Relaxed surfaces of Hf5Si2Ge2 (Pnma)

Miller indices refer to the conventional cell with roughly a = 7.0 Å, b = 13.4 Å, c = 7.0 Å. A slab's termination, or an adsorbate's site, needn't be the most stable one. Unless it was free, the lattice is the bulk crystal's, which may come from another functional.

A (010) slab (8 Ge, 20 Hf and 8 Si atoms), relaxed in RPBE:
36
Lattice="7.0251 0 0 0 7.1059 0 0 0 27.4841" pbc="T T F"
Ge 1.365 3.58 7.473
Ge 4.877 7.079 7.473
Hf 0.087 1.305 8.499
Hf 3.599 2.248 8.499
Hf 6.102 4.783 8.494
Hf 2.59 5.875 8.494
Si 3.967 4.394 10.287
Si 0.454 6.265 10.287
Hf 4.829 0.019 10.383
Si 2.209 0.923 10.369
Si 5.721 2.63 10.369
Hf 1.317 3.534 10.383
Hf 6.042 4.794 12.035
Hf 2.53 5.864 12.035
Hf 0.127 1.247 12.344
Hf 3.64 2.306 12.344
Ge 1.388 3.757 13.212
Ge 4.9 6.902 13.212
Ge 2.125 0.204 14.272
Ge 5.637 3.349 14.272
Hf 3.385 4.8 15.14
Hf 6.898 5.859 15.14
Hf 4.495 1.241 15.449
Hf 0.983 2.312 15.449
Hf 5.708 3.572 17.101
Si 1.304 4.476 17.115
Si 4.816 6.183 17.115
Hf 2.196 7.087 17.101
Si 6.571 0.841 17.197
Si 3.058 2.712 17.197
Hf 4.435 1.23 18.99
Hf 0.923 2.322 18.99
Hf 3.426 4.858 18.985
Hf 6.938 5.801 18.985
Ge 2.148 0.027 20.011
Ge 5.66 3.526 20.011

A (010) slab with H added as an adsorbate (8 Ge, 1 H, 20 Hf and 8 Si atoms), relaxed in RPBE with the first 24 atoms held:
37
Lattice="7.0251 0 0 0 7.1059 0 0 0 27.4841" pbc="T T F"
Ge 1.365 3.58 6.223
Ge 4.877 7.079 6.223
Hf 0.087 1.305 7.249
Hf 3.599 2.248 7.249
Hf 6.102 4.783 7.244
Hf 2.59 5.875 7.244
Si 3.967 4.394 9.037
Si 0.454 6.265 9.037
Hf 4.829 0.019 9.133
Si 2.209 0.923 9.119
Si 5.721 2.63 9.119
Hf 1.317 3.534 9.133
Hf 6.042 4.794 10.785
Hf 2.53 5.864 10.785
Hf 0.127 1.247 11.094
Hf 3.64 2.306 11.094
Ge 1.388 3.757 11.962
Ge 4.9 6.902 11.962
Ge 2.125 0.204 13.022
Ge 5.637 3.349 13.022
Hf 3.385 4.8 13.89
Hf 6.898 5.859 13.89
Hf 4.495 1.241 14.199
Hf 0.983 2.312 14.199
Si 1.3 4.493 15.789
Si 3.059 2.724 15.945
Hf 5.719 3.579 15.858
Si 4.822 6.184 15.885
Hf 2.194 7.086 15.858
Si 6.58 0.844 15.965
Hf 4.451 1.219 17.73
Hf 0.943 2.404 17.775
Hf 3.362 4.848 17.763
Hf 7 5.752 17.754
H 1.566 4.199 18.579
Ge 2.152 0.11 18.746
Ge 5.59 3.521 18.744

A (010) slab with OH added as an adsorbate (8 Ge, 1 H, 20 Hf, 1 O and 8 Si atoms), relaxed in RPBE with the first 24 atoms held:
38
Lattice="7.0251 0 0 0 7.1059 0 0 0 27.4841" pbc="T T F"
Ge 1.365 3.58 6.223
Ge 4.877 7.079 6.223
Hf 0.087 1.305 7.249
Hf 3.599 2.248 7.249
Hf 6.102 4.783 7.244
Hf 2.59 5.875 7.244
Si 3.967 4.394 9.037
Si 0.454 6.265 9.037
Hf 4.829 0.019 9.133
Si 2.209 0.923 9.119
Si 5.721 2.63 9.119
Hf 1.317 3.534 9.133
Hf 6.042 4.794 10.785
Hf 2.53 5.864 10.785
Hf 0.127 1.247 11.094
Hf 3.64 2.306 11.094
Ge 1.388 3.757 11.962
Ge 4.9 6.902 11.962
Ge 2.125 0.204 13.022
Ge 5.637 3.349 13.022
Hf 3.385 4.8 13.89
Hf 6.898 5.859 13.89
Hf 4.495 1.241 14.199
Hf 0.983 2.312 14.199
Si 4.809 6.173 15.829
Si 6.579 0.842 15.94
Si 3.07 2.704 15.941
Hf 5.707 3.58 15.861
Si 1.299 4.483 15.856
Hf 2.205 7.086 15.861
Hf 0.972 2.395 17.725
Hf 3.379 4.817 17.717
Hf 4.503 1.169 17.821
Hf 6.894 5.844 17.797
Ge 2.136 0.042 18.734
Ge 5.651 3.513 18.747
O 5.601 6.974 19.112
H 5.213 6.596 19.916
